Relaxed structures from a DFT study of MoCl5 adsorbed on bare α-MoO3(010)

They can include metastable forms and reference structures, such as a clean host or a free molecule. Learned potentials proposed many of the starting structures, and made any amorphous part.

A slab (Cl5Mo19O54, net moment 1 μB), relaxed in r2SCAN+rVV10 with the first 27 atoms held:
78
Lattice="11.0355 0 0 0 11.7096 0 0 0 27" pbc="T T F"
O 2.753 3.767 5
O 6.432 3.767 5
O 10.111 3.767 5
O 2.753 7.671 5
O 6.432 7.671 5
O 10.111 7.671 5
O 2.753 11.574 5
O 6.432 11.574 5
O 10.111 11.574 5
Mo 2.754 3.602 6.657
Mo 6.432 3.602 6.657
Mo 10.111 3.602 6.657
Mo 2.754 7.505 6.657
Mo 6.432 7.505 6.657
Mo 10.111 7.505 6.657
Mo 2.754 11.409 6.657
Mo 6.432 11.409 6.657
Mo 10.111 11.409 6.657
O 2.754 1.868 6.876
O 6.432 1.868 6.876
O 10.111 1.868 6.876
O 2.754 5.771 6.876
O 6.432 5.771 6.876
O 10.111 5.771 6.876
O 2.754 9.674 6.876
O 6.432 9.674 6.876
O 10.111 9.674 6.876
O 4.594 0.005 7.239
O 0.916 3.898 7.192
O 4.593 3.895 7.193
O 8.271 3.898 7.19
O 0.914 7.803 7.19
O 4.593 7.807 7.19
O 8.271 7.804 7.191
O 0.921 11.704 7.181
O 8.265 11.703 7.182
O 10.112 0.001 9.001
O 2.757 3.9 9.03
O 6.428 3.896 9.026
O 10.112 3.895 9.032
O 2.751 7.803 9.026
O 6.433 7.805 9.03
O 10.11 7.802 9.029
O 2.753 11.697 9.021
O 6.433 11.699 9.03
O 0.924 2.023 9.347
O 8.267 2.024 9.341
O 0.915 5.926 9.348
O 4.591 5.939 9.318
O 8.27 5.923 9.347
O 0.914 9.834 9.339
O 8.272 9.834 9.348
O 4.581 2.015 9.35
O 4.591 9.828 9.359
Mo 4.595 0.285 9.499
Mo 0.907 0.284 9.566
Mo 8.284 0.285 9.569
Mo 0.916 4.189 9.573
Mo 4.595 4.209 9.561
Mo 8.272 4.186 9.573
Mo 0.913 8.096 9.57
Mo 4.59 8.089 9.571
Mo 8.27 8.094 9.571
O 0.858 0.118 11.221
O 4.593 0.107 11.206
O 8.34 0.13 11.224
O 0.915 4.03 11.231
O 8.274 4.028 11.23
O 4.607 4.064 11.219
O 0.911 7.939 11.227
O 4.586 7.902 11.225
O 8.27 7.933 11.228
Cl 6.16 10.193 12.948
Cl 3.043 1.739 12.952
Cl 6.262 1.723 13.198
Cl 2.942 10.214 13.245
Mo 4.604 0.111 13.33
Cl 4.624 0.131 15.563

A slab (Cl5Mo19O54, net moment 1 μB), relaxed in r2SCAN+rVV10 with the first 27 atoms held:
78
Lattice="11.0355 0 0 0 11.7096 0 0 0 27" pbc="T T F"
O 2.753 3.767 5
O 6.432 3.767 5
O 10.111 3.767 5
O 2.753 7.671 5
O 6.432 7.671 5
O 10.111 7.671 5
O 2.753 11.574 5
O 6.432 11.574 5
O 10.111 11.574 5
Mo 2.754 3.602 6.657
Mo 6.432 3.602 6.657
Mo 10.111 3.602 6.657
Mo 2.754 7.505 6.657
Mo 6.432 7.505 6.657
Mo 10.111 7.505 6.657
Mo 2.754 11.409 6.657
Mo 6.432 11.409 6.657
Mo 10.111 11.409 6.657
O 2.754 1.868 6.876
O 6.432 1.868 6.876
O 10.111 1.868 6.876
O 2.754 5.771 6.876
O 6.432 5.771 6.876
O 10.111 5.771 6.876
O 2.754 9.674 6.876
O 6.432 9.674 6.876
O 10.111 9.674 6.876
O 0.914 0.005 7.239
O 0.915 3.895 7.194
O 4.592 3.898 7.192
O 8.272 3.898 7.19
O 0.915 7.807 7.19
O 4.593 7.804 7.19
O 8.272 7.804 7.191
O 4.587 11.705 7.18
O 8.278 11.704 7.183
O 6.431 0.001 9.001
O 2.75 3.9 9.03
O 6.431 3.895 9.032
O 10.115 3.896 9.027
O 2.757 7.803 9.026
O 6.433 7.802 9.029
O 10.11 7.805 9.03
O 2.755 11.697 9.021
O 10.111 11.699 9.031
O 4.584 2.023 9.348
O 8.277 2.024 9.341
O 0.916 5.939 9.318
O 4.592 5.926 9.349
O 8.273 5.923 9.347
O 4.594 9.834 9.339
O 8.271 9.834 9.348
O 0.927 2.015 9.351
O 0.916 9.828 9.358
Mo 0.913 0.285 9.499
Mo 4.6 0.284 9.566
Mo 8.259 0.285 9.569
Mo 0.912 4.209 9.561
Mo 4.592 4.189 9.573
Mo 8.271 4.186 9.573
Mo 0.917 8.089 9.57
Mo 4.594 8.096 9.57
Mo 8.273 8.094 9.571
O 0.916 0.106 11.206
O 4.648 0.117 11.221
O 8.201 0.13 11.224
O 4.593 4.03 11.231
O 8.269 4.028 11.23
O 0.901 4.065 11.219
O 0.922 7.903 11.224
O 4.597 7.94 11.227
O 8.273 7.933 11.228
Cl 10.379 10.196 12.946
Cl 2.461 1.741 12.954
Cl 10.277 1.73 13.183
Mo 0.897 0.116 13.33
Cl 2.561 10.219 13.26
Cl 0.862 0.144 15.563

A slab (Cl5Mo19O54, net moment 1 μB), relaxed in r2SCAN+rVV10 with the first 27 atoms held:
78
Lattice="11.0355 0 0 0 11.7096 0 0 0 27" pbc="T T F"
O 2.753 3.767 5
O 6.432 3.767 5
O 10.111 3.767 5
O 2.753 7.671 5
O 6.432 7.671 5
O 10.111 7.671 5
O 2.753 11.574 5
O 6.432 11.574 5
O 10.111 11.574 5
Mo 2.754 3.602 6.657
Mo 6.432 3.602 6.657
Mo 10.111 3.602 6.657
Mo 2.754 7.505 6.657
Mo 6.432 7.505 6.657
Mo 10.111 7.505 6.657
Mo 2.754 11.409 6.657
Mo 6.432 11.409 6.657
Mo 10.111 11.409 6.657
O 2.754 1.868 6.876
O 6.432 1.868 6.876
O 10.111 1.868 6.876
O 2.754 5.771 6.876
O 6.432 5.771 6.876
O 10.111 5.771 6.876
O 2.754 9.674 6.876
O 6.432 9.674 6.876
O 10.111 9.674 6.876
O 0.915 3.904 7.19
O 4.592 3.901 7.191
O 8.271 3.901 7.189
O 0.916 7.811 7.239
O 4.586 7.8 7.183
O 8.278 7.8 7.18
O 0.915 11.702 7.194
O 4.592 11.705 7.19
O 8.273 11.705 7.192
O 2.754 3.902 9.03
O 6.431 3.899 9.029
O 10.108 3.9 9.026
O 2.754 7.796 9.03
O 6.434 7.807 9.001
O 10.11 7.794 9.021
O 2.75 11.702 9.027
O 6.434 11.701 9.032
O 10.114 11.707 9.03
O 0.913 2.036 9.318
O 4.591 2.02 9.347
O 8.272 2.023 9.348
O 4.594 5.931 9.348
O 8.271 5.931 9.339
O 4.588 9.831 9.341
O 8.281 9.83 9.347
O 0.913 5.925 9.359
O 0.902 9.822 9.351
Mo 0.916 8.091 9.5
Mo 0.917 0.306 9.561
Mo 4.594 0.282 9.573
Mo 8.273 0.286 9.573
Mo 0.912 4.186 9.571
Mo 4.591 4.191 9.572
Mo 8.27 4.193 9.57
Mo 4.605 8.092 9.569
Mo 8.264 8.09 9.566
O 4.595 0.125 11.231
O 8.272 0.127 11.231
O 0.928 0.162 11.219
O 0.906 3.999 11.225
O 4.592 4.03 11.229
O 8.268 4.036 11.227
O 0.914 7.913 11.206
O 4.662 7.936 11.224
O 8.216 7.924 11.22
Cl 2.483 6.292 12.95
Cl 10.402 9.549 12.952
Cl 2.585 9.536 13.188
Cl 10.3 6.318 13.254
Mo 0.929 7.922 13.33
Cl 0.958 7.947 15.563

A slab (Cl5Mo19O54, net moment 1 μB), relaxed in r2SCAN+rVV10 with the first 27 atoms held:
78
Lattice="11.0355 0 0 0 11.7096 0 0 0 27" pbc="T T F"
O 2.753 3.767 5
O 6.432 3.767 5
O 10.111 3.767 5
O 2.753 7.671 5
O 6.432 7.671 5
O 10.111 7.671 5
O 2.753 11.574 5
O 6.432 11.574 5
O 10.111 11.574 5
Mo 2.754 3.602 6.657
Mo 6.432 3.602 6.657
Mo 10.111 3.602 6.657
Mo 2.754 7.505 6.657
Mo 6.432 7.505 6.657
Mo 10.111 7.505 6.657
Mo 2.754 11.409 6.657
Mo 6.432 11.409 6.657
Mo 10.111 11.409 6.657
O 2.754 1.868 6.876
O 6.432 1.868 6.876
O 10.111 1.868 6.876
O 2.754 5.771 6.876
O 6.432 5.771 6.876
O 10.111 5.771 6.876
O 2.754 9.674 6.876
O 6.432 9.674 6.876
O 10.111 9.674 6.876
O 0.914 3.897 7.202
O 4.59 3.897 7.181
O 8.275 3.898 7.185
O 0.918 7.808 7.192
O 4.59 7.81 7.197
O 8.275 7.805 7.182
O 4.581 11.701 7.166
O 8.277 11.705 7.154
O 0.917 0.012 7.272
O 6.427 0.002 8.997
O 2.739 3.904 9.016
O 6.436 3.91 9.028
O 10.126 3.901 9.022
O 2.754 7.821 9.049
O 6.442 7.783 8.996
O 10.115 7.82 9.022
O 2.799 11.675 9.047
O 10.054 11.684 8.992
O 4.59 2.048 9.32
O 8.269 2.043 9.341
O 4.58 5.91 9.295
O 8.289 5.921 9.333
O 0.913 9.855 9.34
Mo 0.896 0.3 9.413
O 0.925 2.009 9.361
O 0.914 5.965 9.36
O 4.625 9.823 9.42
O 8.248 9.83 9.351
Mo 4.597 0.307 9.586
Mo 8.255 0.298 9.573
Mo 0.916 4.232 9.551
Mo 4.593 4.181 9.562
Mo 8.274 4.184 9.571
Mo 0.916 8.119 9.576
Mo 4.613 8.08 9.562
Mo 8.272 8.095 9.563
O 8.234 0.14 11.231
O 4.653 0.201 11.248
O 0.918 4.02 11.205
O 8.276 4.04 11.23
O 4.586 4.055 11.223
O 4.688 7.818 11.206
O 8.26 7.922 11.22
O 0.878 7.97 11.235
Cl 0.713 0.077 11.656
O 2.967 9.758 12.142
Mo 3.272 9.679 13.767
Cl 5.558 9.7 13.861
Cl 3.389 7.45 14.249
Cl 3.352 0.146 14.454
Cl 1.164 9.621 14.663
